Relaxed structures: Pca21 PtGeSe(100) on Fd-3m Si(100)

2 cells of PtGeSe(100) on 5 of Si(100), with [011] along [01-3]; the film is strained by +1.0% and −0.3% in the plane and −0.1% along its normal. The learned potential PET-MAD placed the film on the substrate, for up to three pairs of terminations. DFT then relaxed up to 6 Å on each side of the interface, with the rest of the substrate held and the rest of the film rigid, and the same atoms of each slab alone.

The interface (32 Ge, 10 H, 32 Pt, 32 Se and 85 Si atoms), relaxed in r2SCAN+rVV10:
191
Lattice="3.8403 7.6806 0 -7.6806 3.8403 0 0 0 60.48" pbc="T T F"
H -1.918 1.659 6.617
H -5.758 5.5 6.617
H -1.918 5.5 6.617
H 1.923 5.5 6.617
H -1.918 9.34 6.617
H -5.766 3.691 7.767
H -1.926 3.691 7.767
H -5.766 7.531 7.767
H -1.926 7.531 7.767
H 1.915 7.531 7.767
Si -1.92 2.223 7.99
Si -5.761 6.063 7.99
Si -1.92 6.063 7.99
Si 1.92 6.063 7.99
Si -1.92 9.904 7.99
Si -0.001 1.895 9.282
Si -3.842 5.736 9.282
Si -0.001 5.736 9.282
Si -3.842 9.576 9.282
Si -0.001 9.576 9.282
Si -3.84 3.818 10.638
Si 0 3.818 10.638
Si -3.84 7.658 10.638
Si 0 7.658 10.638
Si -3.84 11.498 10.638
Si -5.761 3.842 11.994
Si -1.921 3.842 11.994
Si 1.92 3.842 11.994
Si -1.921 7.683 11.994
Si 1.92 7.683 11.994
Si -1.92 1.92 13.349
Si -5.76 5.76 13.349
Si -1.92 5.76 13.349
Si 1.92 5.76 13.349
Si -1.92 9.601 13.349
Si -3.84 1.92 14.706
Si 0 1.92 14.706
Si -3.84 5.76 14.706
Si 0 5.76 14.706
Si -3.84 9.601 14.706
Si 0 0 16.064
Si -3.84 3.84 16.064
Si 0 3.84 16.064
Si -3.84 7.681 16.064
Si 0 7.681 16.064
Si -5.76 3.84 17.422
Si -1.92 3.84 17.422
Si 1.92 3.84 17.422
Si -1.92 7.681 17.422
Si 1.92 7.681 17.422
Si -1.92 1.92 18.78
Si -5.76 5.76 18.78
Si -1.92 5.76 18.78
Si 1.92 5.76 18.78
Si -1.92 9.601 18.78
Si -3.84 1.92 20.137
Si 0 1.92 20.137
Si -3.84 5.76 20.137
Si 0 5.76 20.137
Si -3.84 9.601 20.137
Si 0 0 21.495
Si -3.84 3.84 21.495
Si 0 3.84 21.495
Si -3.84 7.681 21.495
Si 0 7.681 21.495
Si -5.76 3.84 22.853
Si -1.92 3.84 22.853
Si 1.92 3.84 22.853
Si -1.92 7.681 22.853
Si 1.92 7.681 22.853
Si -1.92 1.92 24.211
Si -5.76 5.76 24.211
Si -1.92 5.76 24.211
Si 1.92 5.76 24.211
Si -1.92 9.601 24.211
Si -3.836 9.682 25.527
Si 0.016 1.938 25.577
Si -3.858 5.694 25.567
Si -0.002 5.779 25.623
Si -0.003 9.531 25.554
Si -3.863 7.719 26.746
Si -3.923 3.708 26.936
Si -0.026 3.834 26.969
Si -7.606 3.885 26.962
Si 0.057 7.698 27.036
Si -2.019 7.723 28.171
Si -5.708 7.769 28.198
Si -2.003 3.737 28.281
Si 2.063 7.73 28.376
Si -5.778 3.667 28.474
Si -2.592 5.75 29.238
Si -4.988 5.789 29.233
Si 2.469 5.771 29.646
Si -2.768 9.373 29.694
Si -1.727 1.985 29.846
Ge -0.133 0.131 31.136
Se 0.316 8.573 31.197
Se -5.546 6.411 31.413
Ge -2.252 6.11 31.533
Pt -0.422 2.502 31.813
Pt 1.79 6.468 31.924
Pt -2.18 8.529 31.927
Pt -4.034 4.603 32.272
Se -0.312 5.096 32.554
Ge -4.522 8.441 32.638
Se -6.068 3.212 32.707
Ge -2.661 2.633 32.753
Ge 2.169 7.447 34.219
Se 0.612 2.248 34.269
Se -1.261 8.006 34.299
Ge -3.546 5.573 34.431
Pt -4.978 7.503 34.923
Pt -3.035 1.712 34.973
Pt -1.201 5.53 35.045
Pt -7.006 3.627 35.063
Ge -1.159 3.13 35.706
Se -4.499 3.724 35.723
Se 1.275 5.652 35.681
Ge -3.088 8.912 35.704
Ge -0.199 0.261 37.296
Ge -2.119 6.022 37.296
Se -5.443 6.622 37.312
Se 0.317 8.542 37.312
Pt -0.267 2.658 37.956
Pt -2.187 8.418 37.956
Pt -4.006 4.627 38.063
Pt 1.754 6.547 38.063
Ge -2.62 2.675 38.724
Se -6.073 3.216 38.714
Se -0.313 5.137 38.714
Ge -4.541 8.436 38.724
Se 0.646 2.26 40.323
Ge -3.585 5.557 40.314
Ge 2.175 7.477 40.314
Se -1.274 8.021 40.323
Pt -3.049 1.747 40.974
Pt -4.969 7.508 40.974
Pt -6.989 3.618 41.079
Pt -1.228 5.538 41.079
Ge -1.164 3.143 41.741
Se -4.485 3.743 41.725
Se 1.276 5.663 41.725
Ge -3.084 8.903 41.741
Ge -0.199 0.261 43.327
Ge -2.119 6.022 43.327
Se -5.443 6.622 43.343
Se 0.317 8.542 43.343
Pt -0.267 2.658 43.988
Pt -2.187 8.418 43.988
Pt -4.006 4.627 44.094
Pt 1.754 6.547 44.094
Se -6.073 3.216 44.746
Se -0.313 5.137 44.746
Ge -2.62 2.675 44.756
Ge -4.541 8.436 44.756
Ge -3.585 5.557 46.345
Ge 2.175 7.477 46.345
Se 0.646 2.26 46.354
Se -1.274 8.021 46.354
Pt -3.049 1.747 47.005
Pt -4.969 7.508 47.005
Pt -6.989 3.618 47.11
Pt -1.228 5.538 47.11
Ge -1.164 3.143 47.772
Se -4.485 3.743 47.757
Se 1.276 5.663 47.757
Ge -3.084 8.903 47.772
Ge -0.224 0.283 49.352
Ge -2.144 6.043 49.352
Se -5.458 6.608 49.381
Se 0.302 8.528 49.381
Pt -0.257 2.675 50.03
Pt -2.177 8.435 50.03
Pt -4.012 4.629 50.119
Pt 1.748 6.549 50.119
Ge -2.622 2.69 50.707
Se -6.068 3.235 50.711
Se -0.308 5.155 50.711
Ge -4.542 8.45 50.707
Se 0.678 2.251 52.542
Ge -3.602 5.542 52.45
Ge 2.159 7.462 52.45
Se -1.242 8.012 52.542
Pt -3.101 1.782 52.939
Pt -5.022 7.543 52.939
Pt -6.934 3.632 52.989
Pt -1.173 5.552 52.989
Ge -1.359 3.265 53.486
Ge -3.279 9.026 53.486
Se -4.532 3.729 53.864
Se 1.228 5.649 53.864

The strained slab of Pca21 PtGeSe(100) alone (32 Ge, 32 Pt and 32 Se atoms), relaxed in r2SCAN+rVV10:
96
Lattice="3.8403 7.6806 0 -7.6806 3.8403 0 0 0 35.84" pbc="T T F"
Se -5.542 6.643 6.582
Se 0.219 8.563 6.581
Ge -0.451 0.431 6.94
Ge -2.371 6.192 6.94
Pt -0.251 2.691 7.442
Pt -2.171 8.452 7.442
Pt -4.114 4.682 7.533
Pt 1.646 6.602 7.533
Se -6.103 3.236 7.868
Se -0.343 5.155 7.868
Ge -2.658 2.674 8.017
Ge -4.577 8.435 8.016
Se 0.662 2.266 9.712
Ge -3.571 5.584 9.738
Ge 2.189 7.504 9.738
Se -1.258 8.027 9.712
Pt -3.049 1.749 10.324
Pt -4.969 7.51 10.324
Pt -6.987 3.611 10.425
Pt -1.226 5.531 10.425
Ge -1.163 3.129 11.09
Se -4.499 3.713 11.06
Se 1.262 5.633 11.061
Ge -3.083 8.889 11.09
Ge -0.204 0.234 12.683
Ge -2.124 5.994 12.683
Se -5.448 6.594 12.7
Se 0.312 8.514 12.7
Pt -0.272 2.63 13.344
Pt -2.192 8.39 13.344
Pt -4.011 4.599 13.45
Pt 1.749 6.519 13.45
Ge -2.625 2.647 14.112
Se -6.078 3.189 14.102
Se -0.318 5.109 14.102
Ge -4.546 8.408 14.112
Se 0.641 2.232 15.71
Ge -3.59 5.529 15.701
Ge 2.17 7.45 15.701
Se -1.279 7.993 15.71
Pt -3.054 1.719 16.361
Pt -4.974 7.48 16.361
Pt -6.994 3.59 16.467
Pt -1.233 5.51 16.467
Ge -1.169 3.115 17.128
Se -4.49 3.715 17.113
Se 1.271 5.635 17.113
Ge -3.089 8.876 17.128
Ge -0.204 0.234 18.714
Ge -2.124 5.994 18.714
Se -5.448 6.594 18.731
Se 0.312 8.514 18.731
Pt -0.272 2.63 19.375
Pt -2.192 8.39 19.375
Pt -4.011 4.599 19.482
Pt 1.749 6.519 19.482
Ge -2.625 2.647 20.143
Se -6.078 3.189 20.133
Se -0.318 5.109 20.133
Ge -4.546 8.408 20.143
Se 0.641 2.232 21.741
Ge -3.59 5.529 21.732
Ge 2.17 7.45 21.732
Se -1.279 7.993 21.741
Pt -3.054 1.719 22.392
Pt -4.974 7.48 22.392
Pt -6.994 3.59 22.498
Pt -1.233 5.51 22.498
Se -4.49 3.715 23.144
Se 1.271 5.635 23.144
Ge -1.169 3.115 23.16
Ge -3.089 8.876 23.16
Ge -0.229 0.255 24.74
Ge -2.149 6.016 24.74
Se -5.463 6.58 24.769
Se 0.297 8.5 24.769
Pt -0.262 2.647 25.418
Pt -2.182 8.407 25.418
Pt -4.017 4.601 25.507
Pt 1.743 6.521 25.507
Ge -2.627 2.662 26.094
Se -6.073 3.207 26.099
Se -0.313 5.127 26.099
Ge -4.547 8.423 26.094
Ge -3.606 5.514 27.837
Ge 2.154 7.434 27.837
Se 0.673 2.223 27.929
Se -1.247 7.984 27.929
Pt -3.106 1.754 28.327
Pt -5.026 7.515 28.327
Pt -6.939 3.604 28.377
Pt -1.178 5.524 28.377
Ge -1.364 3.238 28.873
Ge -3.284 8.998 28.873
Se -4.537 3.701 29.252
Se 1.223 5.621 29.252
